Relaxed structures from a DFT study of Mo(CO)2 adsorbed on Mo(321) precovered with 10.8 N per nm²

They can include metastable forms and reference structures, such as a clean host or a free molecule. Learned potentials proposed many of the starting structures, and made any amorphous part.

A slab (C2Mo67N12O2), relaxed in rev-vdW-DF2 with the first 30 atoms held:
83
Lattice="9.9571 0 0 -1.9914 11.1768 0 0 0 25" pbc="T T F"
Mo 0 0 6
Mo 7.966 1.863 6
Mo 5.974 3.726 6
Mo 3.983 5.588 6
Mo 1.991 7.451 6
Mo 0 9.314 6
Mo 2.987 0.532 6.841
Mo 0.996 2.395 6.841
Mo 8.961 4.258 6.841
Mo 6.97 6.121 6.841
Mo 4.978 7.983 6.841
Mo 2.987 9.846 6.841
Mo 5.974 1.065 7.683
Mo 3.983 2.927 7.683
Mo 1.991 4.79 7.683
Mo 0 6.653 7.683
Mo 7.966 8.516 7.683
Mo 5.974 10.379 7.683
Mo 8.961 1.597 8.525
Mo 6.97 3.46 8.525
Mo 4.978 5.322 8.525
Mo 2.987 7.185 8.525
Mo 0.996 9.048 8.525
Mo -0.996 10.911 8.525
Mo 3.983 0.266 9.366
Mo 1.991 2.129 9.366
Mo 0 3.992 9.366
Mo 7.966 5.854 9.366
Mo 5.974 7.717 9.366
Mo 3.983 9.58 9.366
Mo 1.018 6.367 10.149
Mo 6.964 0.8 10.172
Mo 4.944 2.665 10.236
Mo 3.003 4.498 10.228
Mo -0.978 8.237 10.165
Mo 6.973 10.103 10.166
Mo 7.958 3.192 11.033
Mo 4.012 6.909 11.031
Mo 2.031 8.772 11.05
Mo 0.02 1.331 11.085
Mo 5.971 5.034 11.067
Mo 0.042 10.662 11.092
Mo 1.011 3.719 11.897
Mo -0.983 5.55 11.875
Mo 7.007 7.397 11.896
Mo 5.026 9.283 11.883
Mo 3.029 11.11 11.982
Mo 3.02 1.868 12.096
Mo 1.98 6.133 12.639
Mo 0.103 7.882 12.621
Mo 8 9.736 12.624
Mo 7.957 0.438 12.657
Mo 5.968 2.32 12.702
Mo 4.04 4.43 12.895
Mo 3.012 8.588 13.53
Mo 0.713 0.978 13.643
Mo 8.783 2.917 13.622
Mo 5.071 6.872 13.608
Mo 0.727 10.364 13.607
Mo 7.004 4.868 13.725
N 2.677 10.547 14.001
N 2.697 1.38 14.122
N 7.251 10.883 14.143
N 7.281 1.67 14.183
N 5.549 3.684 14.178
N -0.635 9.01 14.192
Mo -0.113 5.444 14.328
Mo 1.685 3.385 14.372
Mo 7.944 7.546 14.418
Mo 5.919 9.496 14.646
Mo 6.033 0.395 15.022
N 0.105 2.505 15.017
Mo 4.151 2.539 14.955
N 3.323 4.336 15.145
N 8.074 5.69 15.121
Mo 2.465 6.085 15.147
N 6.073 7.606 15.106
C 2.507 8.031 15.919
N 5.137 10.416 16.026
N 5.02 1.416 16.184
C 1.081 5.899 16.584
O 2.449 8.907 16.687
O 0.403 5.775 17.522

A slab (C2Mo67N12O2), relaxed in rev-vdW-DF2 with the first 30 atoms held:
83
Lattice="9.9571 0 0 -1.9914 11.1768 0 0 0 25" pbc="T T F"
Mo 0 0 6
Mo 7.966 1.863 6
Mo 5.974 3.726 6
Mo 3.983 5.588 6
Mo 1.991 7.451 6
Mo 0 9.314 6
Mo 2.987 0.532 6.841
Mo 0.996 2.395 6.841
Mo 8.961 4.258 6.841
Mo 6.97 6.121 6.841
Mo 4.978 7.983 6.841
Mo 2.987 9.846 6.841
Mo 5.974 1.065 7.683
Mo 3.983 2.927 7.683
Mo 1.991 4.79 7.683
Mo 0 6.653 7.683
Mo 7.966 8.516 7.683
Mo 5.974 10.379 7.683
Mo 8.961 1.597 8.525
Mo 6.97 3.46 8.525
Mo 4.978 5.322 8.525
Mo 2.987 7.185 8.525
Mo 0.996 9.048 8.525
Mo -0.996 10.911 8.525
Mo 3.983 0.266 9.366
Mo 1.991 2.129 9.366
Mo 0 3.992 9.366
Mo 7.966 5.854 9.366
Mo 5.974 7.717 9.366
Mo 3.983 9.58 9.366
Mo 6.963 0.799 10.181
Mo 4.95 2.659 10.211
Mo 2.989 4.509 10.21
Mo 1.02 6.364 10.16
Mo -0.981 8.236 10.168
Mo 6.978 10.105 10.166
Mo 7.952 3.192 11.035
Mo 4.013 6.907 11.04
Mo 0.013 1.333 11.083
Mo 5.967 5.041 11.065
Mo 2.039 8.772 11.061
Mo 0.044 10.666 11.087
Mo 1.005 3.723 11.878
Mo -0.976 5.558 11.89
Mo 6.995 7.391 11.902
Mo 5.02 9.264 11.896
Mo 3.029 11.149 11.979
Mo 3.027 1.868 12.099
Mo 0.123 7.868 12.607
Mo 7.999 9.746 12.611
Mo 7.958 0.442 12.664
Mo 5.972 2.343 12.713
Mo 4.058 4.359 12.748
Mo 2.021 6.117 12.706
Mo 3.039 8.6 13.512
Mo 0.721 0.994 13.646
Mo 8.788 2.943 13.611
Mo 0.738 10.357 13.588
Mo 6.97 4.862 13.741
Mo 5.002 6.839 13.722
N 2.691 10.528 14.006
N 2.703 1.375 14.113
N 7.262 10.895 14.137
N 7.29 1.689 14.197
N 5.423 3.716 14.186
N -0.633 9.001 14.159
Mo -0.122 5.412 14.328
Mo 1.699 3.451 14.406
Mo 7.963 7.525 14.378
Mo 5.94 9.486 14.635
Mo 6.05 0.39 15.023
N 0.132 2.531 15.006
Mo 4.116 2.519 15.018
N 8.063 5.667 15.131
N 6.123 7.614 15.116
Mo 2.732 5.945 15.209
N 3.183 4.091 15.65
C 1.513 7.342 16.046
N 5.155 10.406 16.019
N 4.98 1.327 16.194
C 4.06 6.663 16.605
O 0.869 8.062 16.691
O 4.634 6.998 17.543

A slab (C2Mo67N12O2), relaxed in rev-vdW-DF2 with the first 30 atoms held:
83
Lattice="9.9571 0 0 -1.9914 11.1768 0 0 0 25" pbc="T T F"
Mo 0 0 6
Mo 7.966 1.863 6
Mo 5.974 3.726 6
Mo 3.983 5.588 6
Mo 1.991 7.451 6
Mo 0 9.314 6
Mo 2.987 0.532 6.841
Mo 0.996 2.395 6.841
Mo 8.961 4.258 6.841
Mo 6.97 6.121 6.841
Mo 4.978 7.983 6.841
Mo 2.987 9.846 6.841
Mo 5.974 1.065 7.683
Mo 3.983 2.927 7.683
Mo 1.991 4.79 7.683
Mo 0 6.653 7.683
Mo 7.966 8.516 7.683
Mo 5.974 10.379 7.683
Mo 8.961 1.597 8.525
Mo 6.97 3.46 8.525
Mo 4.978 5.322 8.525
Mo 2.987 7.185 8.525
Mo 0.996 9.048 8.525
Mo -0.996 10.911 8.525
Mo 3.983 0.266 9.366
Mo 1.991 2.129 9.366
Mo 0 3.992 9.366
Mo 7.966 5.854 9.366
Mo 5.974 7.717 9.366
Mo 3.983 9.58 9.366
Mo 6.961 0.784 10.167
Mo 4.969 2.643 10.169
Mo 2.999 4.516 10.176
Mo 1.003 6.38 10.179
Mo -0.991 8.23 10.179
Mo 6.97 10.099 10.161
Mo 8 3.205 11.047
Mo 0.008 1.32 11.073
Mo 6.023 5.057 11.053
Mo 4.008 6.898 11.065
Mo 2.021 8.788 11.073
Mo 0.041 10.641 11.08
Mo 1.034 3.725 11.877
Mo 4.963 9.24 11.922
Mo 2.994 1.849 11.992
Mo -0.957 5.573 11.972
Mo 6.976 7.426 11.964
Mo 2.981 11.137 11.987
Mo 7.928 0.444 12.624
Mo 6.039 2.336 12.619
Mo 8.022 9.786 12.637
Mo 4.141 4.218 12.664
Mo 2.118 6.085 12.677
Mo 0.115 7.949 12.669
Mo 0.557 1.038 13.642
Mo 0.736 10.528 13.651
Mo 8.874 3.01 13.771
Mo 6.931 4.911 13.796
Mo 4.847 6.654 13.818
Mo 2.809 8.664 13.826
N 7.361 1.713 14.137
N 2.396 1.472 14.248
N 5.481 3.59 14.207
N 3.315 5.293 14.193
N 1.372 7.259 14.197
N -0.658 9.126 14.176
N 7.164 10.899 14.195
Mo 1.94 3.667 14.276
Mo 7.84 7.617 14.441
Mo 5.812 9.391 14.377
Mo -0.055 5.759 14.486
Mo 5.991 0.209 14.649
Mo 4.205 2.082 14.629
N 0.168 3.865 15.078
N 5.937 7.518 15.134
N 8.073 5.728 15.178
N 3.87 9.538 15.162
Mo 6.721 2.888 15.887
N 5.374 1.458 16.09
C 8.268 2.284 17.043
C 6.143 4.299 17.234
O 9.151 1.902 17.684
O 5.809 5.099 17.995

A slab (C2Mo67N12O2), relaxed in rev-vdW-DF2 with the first 30 atoms held:
83
Lattice="9.9571 0 0 -1.9914 11.1768 0 0 0 25" pbc="T T F"
Mo 0 0 6
Mo 7.966 1.863 6
Mo 5.974 3.726 6
Mo 3.983 5.588 6
Mo 1.991 7.451 6
Mo 0 9.314 6
Mo 2.987 0.532 6.841
Mo 0.996 2.395 6.841
Mo 8.961 4.258 6.841
Mo 6.97 6.121 6.841
Mo 4.978 7.983 6.841
Mo 2.987 9.846 6.841
Mo 5.974 1.065 7.683
Mo 3.983 2.927 7.683
Mo 1.991 4.79 7.683
Mo 0 6.653 7.683
Mo 7.966 8.516 7.683
Mo 5.974 10.379 7.683
Mo 8.961 1.597 8.525
Mo 6.97 3.46 8.525
Mo 4.978 5.322 8.525
Mo 2.987 7.185 8.525
Mo 0.996 9.048 8.525
Mo -0.996 10.911 8.525
Mo 3.983 0.266 9.366
Mo 1.991 2.129 9.366
Mo 0 3.992 9.366
Mo 7.966 5.854 9.366
Mo 5.974 7.717 9.366
Mo 3.983 9.58 9.366
Mo 6.966 0.789 10.168
Mo 4.973 2.638 10.177
Mo 2.986 4.514 10.168
Mo 0.991 6.385 10.179
Mo -0.995 8.236 10.172
Mo 6.97 10.102 10.166
Mo 6.01 5.052 11.027
Mo 0.015 1.325 11.085
Mo 7.984 3.204 11.059
Mo 3.996 6.897 11.064
Mo 2.02 8.774 11.063
Mo 0.043 10.639 11.07
Mo 1.017 3.734 11.886
Mo -0.951 5.579 11.941
Mo 4.988 9.233 11.91
Mo 3.007 1.851 12.043
Mo 6.984 7.418 11.954
Mo 2.999 11.117 11.967
Mo 7.953 0.429 12.614
Mo 4.117 4.237 12.636
Mo 8.045 9.776 12.643
Mo 6.029 2.313 12.675
Mo 2.095 6.084 12.698
Mo 0.121 7.937 12.691
Mo 0.859 10.623 13.601
Mo 0.592 1.034 13.658
Mo 6.928 4.886 13.716
Mo 8.86 2.924 13.768
Mo 4.828 6.654 13.814
Mo 2.895 8.699 13.839
N 2.458 1.522 14.204
N 7.367 1.661 14.166
N 5.428 3.661 14.167
N 3.306 5.31 14.187
N -0.706 9.139 14.179
N 7.188 10.877 14.182
Mo 1.938 3.686 14.275
N 1.411 7.232 14.268
Mo 5.829 9.373 14.378
Mo -0.096 5.633 14.497
Mo 7.789 7.545 14.505
Mo 5.986 0.264 14.702
Mo 4.254 2.168 14.741
N 0.131 3.699 15.072
N 7.969 5.613 15.135
N 5.909 7.484 15.156
N 3.975 9.544 15.182
Mo 0.416 8.338 15.537
N 5.155 1.262 16.08
C 1.342 9.566 16.89
C -0.451 7.345 17.066
O 1.845 10.217 17.697
O -0.936 6.805 17.969

A slab (C2Mo67N12O2), relaxed in rev-vdW-DF2 with the first 30 atoms held:
83
Lattice="9.9571 0 0 -1.9914 11.1768 0 0 0 25" pbc="T T F"
Mo 0 0 6
Mo 7.966 1.863 6
Mo 5.974 3.726 6
Mo 3.983 5.588 6
Mo 1.991 7.451 6
Mo 0 9.314 6
Mo 2.987 0.532 6.841
Mo 0.996 2.395 6.841
Mo 8.961 4.258 6.841
Mo 6.97 6.121 6.841
Mo 4.978 7.983 6.841
Mo 2.987 9.846 6.841
Mo 5.974 1.065 7.683
Mo 3.983 2.927 7.683
Mo 1.991 4.79 7.683
Mo 0 6.653 7.683
Mo 7.966 8.516 7.683
Mo 5.974 10.379 7.683
Mo 8.961 1.597 8.525
Mo 6.97 3.46 8.525
Mo 4.978 5.322 8.525
Mo 2.987 7.185 8.525
Mo 0.996 9.048 8.525
Mo -0.996 10.911 8.525
Mo 3.983 0.266 9.366
Mo 1.991 2.129 9.366
Mo 0 3.992 9.366
Mo 7.966 5.854 9.366
Mo 5.974 7.717 9.366
Mo 3.983 9.58 9.366
Mo 6.969 0.793 10.156
Mo 4.965 2.648 10.175
Mo 3.006 4.509 10.184
Mo 1.004 6.381 10.179
Mo -0.988 8.236 10.183
Mo 6.966 10.093 10.169
Mo 7.998 3.2 11.035
Mo 0.025 1.329 11.072
Mo 6.029 5.056 11.064
Mo 4.026 6.899 11.071
Mo 2.027 8.773 11.058
Mo 0.026 10.647 11.071
Mo 1.036 3.725 11.882
Mo 2.98 11.147 11.921
Mo 3.003 1.829 12.039
Mo -0.961 5.567 11.959
Mo 6.962 7.419 11.98
Mo 4.965 9.267 11.953
Mo 7.943 0.464 12.621
Mo 6.036 2.342 12.629
Mo 8.026 9.798 12.649
Mo 4.163 4.237 12.688
Mo 2.108 6.05 12.668
Mo 0.102 7.963 12.673
Mo 0.618 1.036 13.633
Mo 8.851 3.014 13.73
Mo 2.79 8.556 13.66
Mo 6.968 4.904 13.807
Mo 0.763 10.529 13.819
Mo 4.776 6.732 13.869
N 7.361 1.695 14.087
N 2.45 1.513 14.248
N 3.312 5.296 14.203
N 1.332 7.2 14.19
N -0.704 9.111 14.189
N 7.199 10.955 14.221
N 5.518 3.617 14.259
Mo 1.933 3.669 14.303
Mo 7.803 7.624 14.442
Mo 5.872 9.475 14.417
Mo -0.066 5.728 14.461
Mo 3.865 11.131 14.454
Mo 4.26 2.13 14.654
N 2.302 9.985 14.937
N 0.153 3.82 15.074
N 8.078 5.783 15.185
N 5.857 7.661 15.175
Mo 6.766 2.739 15.875
N 5.426 1.333 15.976
C 8.237 1.973 17.04
C 6.186 4.133 17.255
O 9.081 1.505 17.674
O 5.848 4.937 18.009

A slab (Mo66N12), relaxed in rev-vdW-DF2 with the first 30 atoms held:
78
Lattice="9.9571 0 0 -1.9914 11.1768 0 0 0 25" pbc="T T F"
Mo 0 0 6
Mo 7.966 1.863 6
Mo 5.974 3.726 6
Mo 3.983 5.588 6
Mo 1.991 7.451 6
Mo 0 9.314 6
Mo 2.987 0.532 6.841
Mo 0.996 2.395 6.841
Mo 8.961 4.258 6.841
Mo 6.97 6.121 6.841
Mo 4.978 7.983 6.841
Mo 2.987 9.846 6.841
Mo 5.974 1.065 7.683
Mo 3.983 2.927 7.683
Mo 1.991 4.79 7.683
Mo 0 6.653 7.683
Mo 7.966 8.516 7.683
Mo 5.974 10.379 7.683
Mo 8.961 1.597 8.525
Mo 6.97 3.46 8.525
Mo 4.978 5.322 8.525
Mo 2.987 7.185 8.525
Mo 0.996 9.048 8.525
Mo -0.996 10.911 8.525
Mo 3.983 0.266 9.366
Mo 1.991 2.129 9.366
Mo 0 3.992 9.366
Mo 7.966 5.854 9.366
Mo 5.974 7.717 9.366
Mo 3.983 9.58 9.366
Mo 6.968 0.806 10.178
Mo 4.941 2.659 10.208
Mo 2.98 4.514 10.22
Mo 1.018 6.368 10.184
Mo -0.97 8.239 10.173
Mo 6.988 10.103 10.165
Mo 7.936 3.194 11.023
Mo 4.005 6.894 11.02
Mo 0.019 1.342 11.085
Mo 5.965 5.038 11.053
Mo 2.037 8.771 11.071
Mo 0.048 10.664 11.098
Mo 0.987 3.727 11.9
Mo -0.986 5.554 11.874
Mo 6.994 7.393 11.913
Mo 5.028 9.279 11.863
Mo 5.029 0.003 11.974
Mo 3.023 1.872 12.141
Mo 8.019 9.748 12.622
Mo 7.969 0.448 12.656
Mo 5.968 2.37 12.701
Mo 4.015 4.333 12.748
Mo 0.137 7.824 12.661
Mo 2.063 6.091 12.763
Mo 3.052 8.632 13.411
Mo 8.748 2.957 13.598
Mo 5.018 6.849 13.581
Mo 0.737 10.363 13.616
Mo 0.738 1.041 13.656
Mo 6.939 4.855 13.746
N 2.695 10.546 13.994
N 2.741 1.229 14.125
N 7.26 10.9 14.122
N 7.264 1.695 14.187
N 5.344 3.759 14.231
N -0.636 8.989 14.182
Mo -0.177 5.399 14.269
Mo 7.915 7.554 14.43
Mo 1.608 3.563 14.516
Mo 5.917 9.477 14.613
Mo 6.037 0.397 15.02
N 0.094 2.492 14.995
Mo 4.037 2.539 15.066
N 8.016 5.699 15.129
N 6.009 7.578 15.076
N 2.913 3.654 15.942
N 5.14 10.394 15.998
N 5.013 1.348 16.189
